Relaxed structures: Zr2NiAsP

Films of Zr2NiAsP with (11-20) faces were cut to different thicknesses. Each has the bulk's composition, and bare surfaces. Indices refer to the conventional cell of the ordered crystal (P63/mmc). The in-plane lattice was held at the bulk's, and all atoms relaxed.

The (11-20) surface of Zr2NiAsP (P63/mmc), 3.8 Å film, relaxed in r2SCAN:
20
Lattice="13.4248 0 0 0 6.5696 0 0 0 14.8908" pbc="T T F"
Ni 10.069 2.976 6.321
As 0 3.285 6.271
As 6.712 3.285 6.271
Ni 3.356 3.594 6.321
P 10.069 0.654 6.379
P 3.356 5.916 6.379
Zr 1.687 1.315 6.975
Zr 5.025 1.315 6.975
Zr 8.4 5.254 6.975
Zr 11.738 5.254 6.975
Zr 8.4 1.97 7.915
Zr 11.738 1.97 7.915
Zr 1.687 4.6 7.915
Zr 5.025 4.6 7.915
P 3.356 2.631 8.512
P 10.069 3.938 8.512
As 0 0 8.62
As 6.712 0 8.62
Ni 3.356 0.309 8.57
Ni 10.069 6.261 8.57

The (11-20) surface of Zr2NiAsP (P63/mmc), 3.8 Å film, relaxed in PBEsol:
20
Lattice="13.1681 0 0 0 6.5497 0 0 0 14.8908" pbc="T T F"
As 0 3.275 6.23
As 6.584 3.275 6.23
Ni 9.876 3.018 6.33
Ni 3.292 3.532 6.33
P 9.876 0.694 6.4
P 3.292 5.856 6.4
Zr 1.633 1.28 6.966
Zr 4.951 1.28 6.966
Zr 8.217 5.27 6.966
Zr 11.535 5.27 6.966
Zr 8.217 1.995 7.925
Zr 11.535 1.995 7.925
Zr 1.633 4.555 7.925
Zr 4.951 4.555 7.925
P 3.292 2.581 8.49
P 9.876 3.969 8.49
Ni 3.292 0.257 8.561
Ni 9.876 6.292 8.561
As 0 0 8.661
As 6.584 0 8.661

The (11-20) surface of Zr2NiAsP (P63/mmc), 3.8 Å film, relaxed in r2SCAN+rVV10:
20
Lattice="13.3703 0 0 0 6.5573 0 0 0 14.8908" pbc="T T F"
Ni 10.028 2.987 6.325
As 0 3.279 6.26
As 6.685 3.279 6.26
Ni 3.343 3.57 6.325
P 10.028 0.667 6.377
P 3.343 5.891 6.377
Zr 1.677 1.304 6.971
Zr 5.008 1.304 6.971
Zr 8.362 5.254 6.971
Zr 11.693 5.254 6.971
Zr 8.362 1.975 7.92
Zr 11.693 1.975 7.92
Zr 1.677 4.582 7.92
Zr 5.008 4.582 7.92
P 3.343 2.612 8.514
P 10.028 3.945 8.514
As 0 0 8.631
As 6.685 0 8.631
Ni 3.343 0.292 8.566
Ni 10.028 6.266 8.566

The (11-20) surface of Zr2NiAsP (P63/mmc), 5.7 Å film, relaxed in r2SCAN:
30
Lattice="13.4248 0 0 0 6.5696 0 0 0 16.7816" pbc="T T F"
As 0 3.285 6.262
As 6.712 3.285 6.262
P 10.069 0.839 6.376
P 3.356 5.73 6.376
Ni 10.069 3.056 6.555
Ni 3.356 3.514 6.555
Zr 1.657 1.251 6.74
Zr 5.055 1.251 6.74
Zr 8.37 5.319 6.74
Zr 11.767 5.319 6.74
As 0 0 8.391
Ni 3.356 0.048 8.391
As 6.712 0 8.391
Zr 8.236 2.175 8.391
Zr 11.901 2.175 8.391
P 3.356 2.349 8.391
P 10.069 4.221 8.391
Zr 1.524 4.395 8.391
Zr 5.188 4.395 8.391
Ni 10.069 6.522 8.391
Zr 1.657 1.251 10.042
Zr 5.055 1.251 10.042
Zr 8.37 5.319 10.042
Zr 11.767 5.319 10.042
Ni 10.069 3.056 10.227
Ni 3.356 3.514 10.227
P 10.069 0.839 10.405
P 3.356 5.73 10.405
As 0 3.285 10.52
As 6.712 3.285 10.52

The (11-20) surface of Zr2NiAsP (P63/mmc), 5.7 Å film, relaxed in PBEsol:
30
Lattice="13.1681 0 0 0 6.5497 0 0 0 16.7816" pbc="T T F"
As 0 3.275 6.25
As 6.584 3.275 6.25
P 9.876 0.866 6.383
P 3.292 5.684 6.383
Ni 9.876 3.075 6.551
Ni 3.292 3.475 6.551
Zr 1.614 1.222 6.732
Zr 4.97 1.222 6.732
Zr 8.198 5.328 6.732
Zr 11.554 5.328 6.732
As 0 0 8.391
Ni 3.292 0.006 8.391
As 6.584 0 8.391
Zr 8.077 2.18 8.391
Zr 11.675 2.18 8.391
P 3.292 2.3 8.391
P 9.876 4.249 8.391
Zr 1.493 4.37 8.391
Zr 5.091 4.37 8.391
Ni 9.876 6.543 8.391
Zr 1.614 1.222 10.05
Zr 4.97 1.222 10.05
Zr 8.198 5.328 10.05
Zr 11.554 5.328 10.05
Ni 9.876 3.075 10.231
Ni 3.292 3.475 10.231
P 9.876 0.866 10.398
P 3.292 5.684 10.398
As 0 3.275 10.531
As 6.584 3.275 10.531

The (11-20) surface of Zr2NiAsP (P63/mmc), 5.7 Å film, relaxed in r2SCAN+rVV10:
30
Lattice="13.3703 0 0 0 6.5573 0 0 0 16.7816" pbc="T T F"
As 0 3.279 6.259
As 6.685 3.279 6.259
P 10.028 0.851 6.379
P 3.343 5.706 6.379
Ni 10.028 3.065 6.552
Ni 3.343 3.492 6.552
Zr 1.649 1.24 6.734
Zr 5.036 1.24 6.734
Zr 8.334 5.317 6.734
Zr 11.721 5.317 6.734
As 0 0 8.391
Ni 3.343 0.038 8.391
As 6.685 0 8.391
Zr 8.205 2.175 8.391
Zr 11.851 2.175 8.391
P 3.343 2.333 8.391
P 10.028 4.225 8.391
Zr 1.52 4.383 8.391
Zr 5.166 4.383 8.391
Ni 10.028 6.519 8.391
Zr 1.649 1.24 10.047
Zr 5.036 1.24 10.047
Zr 8.334 5.317 10.047
Zr 11.721 5.317 10.047
Ni 10.028 3.065 10.229
Ni 3.343 3.492 10.229
P 10.028 0.851 10.403
P 3.343 5.706 10.403
As 0 3.279 10.522
As 6.685 3.279 10.522

The (11-20) surface of Zr2NiAsP (P63/mmc), 7.6 Å film, relaxed in r2SCAN:
40
Lattice="13.4248 0 0 0 6.5696 0 0 0 18.6723" pbc="T T F"
As 0 3.285 6.207
As 6.712 3.285 6.207
P 10.069 0.852 6.472
Ni 10.069 3.082 6.493
Ni 3.356 3.487 6.493
P 3.356 5.718 6.472
Zr 1.664 1.246 6.736
Zr 5.049 1.246 6.736
Zr 8.376 5.324 6.736
Zr 11.761 5.324 6.736
Zr 8.268 2.163 8.292
Zr 11.869 2.163 8.292
Zr 1.556 4.407 8.292
Zr 5.157 4.407 8.292
As 0 0 8.374
As 6.712 0 8.374
P 3.356 2.287 8.374
P 10.069 4.283 8.374
Ni 3.356 0.086 8.496
Ni 10.069 6.484 8.496
Ni 10.069 3.199 10.176
Ni 3.356 3.37 10.176
P 10.069 0.998 10.298
As 0 3.285 10.298
As 6.712 3.285 10.298
P 3.356 5.572 10.298
Zr 1.556 1.122 10.38
Zr 5.157 1.122 10.38
Zr 8.268 5.448 10.38
Zr 11.869 5.448 10.38
Zr 8.376 2.039 11.937
Zr 11.761 2.039 11.937
Zr 1.664 4.531 11.937
Zr 5.049 4.531 11.937
Ni 3.356 0.202 12.179
P 3.356 2.433 12.2
P 10.069 4.137 12.2
Ni 10.069 6.367 12.179
As 0 0 12.466
As 6.712 0 12.466

The (11-20) surface of Zr2NiAsP (P63/mmc), 7.6 Å film, relaxed in PBEsol:
40
Lattice="13.1681 0 0 0 6.5497 0 0 0 18.6723" pbc="T T F"
As 0 3.275 6.191
As 6.584 3.275 6.191
P 9.876 0.868 6.488
Ni 9.876 3.096 6.483
Ni 3.292 3.454 6.483
P 3.292 5.682 6.488
Zr 1.605 1.211 6.746
Zr 4.979 1.211 6.746
Zr 8.189 5.339 6.746
Zr 11.563 5.339 6.746
Zr 8.106 2.163 8.283
Zr 11.646 2.163 8.283
Zr 1.522 4.387 8.283
Zr 5.062 4.387 8.283
As 0 0 8.417
As 6.584 0 8.417
P 3.292 2.259 8.359
P 9.876 4.291 8.359
Ni 3.292 0.064 8.508
Ni 9.876 6.486 8.508
Ni 9.876 3.211 10.164
Ni 3.292 3.339 10.164
P 9.876 1.016 10.313
As 0 3.275 10.256
As 6.584 3.275 10.256
P 3.292 5.534 10.313
Zr 1.522 1.112 10.389
Zr 5.062 1.112 10.389
Zr 8.106 5.438 10.389
Zr 11.646 5.438 10.389
Zr 8.189 2.064 11.926
Zr 11.563 2.064 11.926
Zr 1.605 4.486 11.926
Zr 4.979 4.486 11.926
Ni 3.292 0.179 12.189
P 3.292 2.407 12.185
P 9.876 4.143 12.185
Ni 9.876 6.371 12.189
As 0 0 12.481
As 6.584 0 12.481

The (11-20) surface of Zr2NiAsP (P63/mmc), 7.6 Å film, relaxed in r2SCAN+rVV10:
40
Lattice="13.3703 0 0 0 6.5573 0 0 0 18.6723" pbc="T T F"
As 0 3.279 6.205
As 6.685 3.279 6.205
P 10.028 0.862 6.472
Ni 10.028 3.091 6.494
Ni 3.343 3.466 6.494
P 3.343 5.695 6.472
Zr 1.653 1.235 6.733
Zr 5.032 1.235 6.733
Zr 8.339 5.322 6.733
Zr 11.717 5.322 6.733
Zr 8.234 2.163 8.296
Zr 11.821 2.163 8.296
Zr 1.549 4.395 8.296
Zr 5.136 4.395 8.296
As 0 0 8.38
As 6.685 0 8.38
P 3.343 2.273 8.376
P 10.028 4.284 8.376
Ni 3.343 0.075 8.495
Ni 10.028 6.482 8.495
Ni 10.028 3.203 10.177
Ni 3.343 3.354 10.177
P 10.028 1.006 10.296
As 0 3.279 10.293
As 6.685 3.279 10.293
P 3.343 5.551 10.296
Zr 1.549 1.116 10.376
Zr 5.136 1.116 10.376
Zr 8.234 5.441 10.376
Zr 11.821 5.441 10.376
Zr 8.339 2.043 11.94
Zr 11.717 2.043 11.94
Zr 1.653 4.514 11.94
Zr 5.032 4.514 11.94
Ni 3.343 0.188 12.178
P 3.343 2.417 12.2
P 10.028 4.14 12.2
Ni 10.028 6.37 12.178
As 0 0 12.467
As 6.685 0 12.467
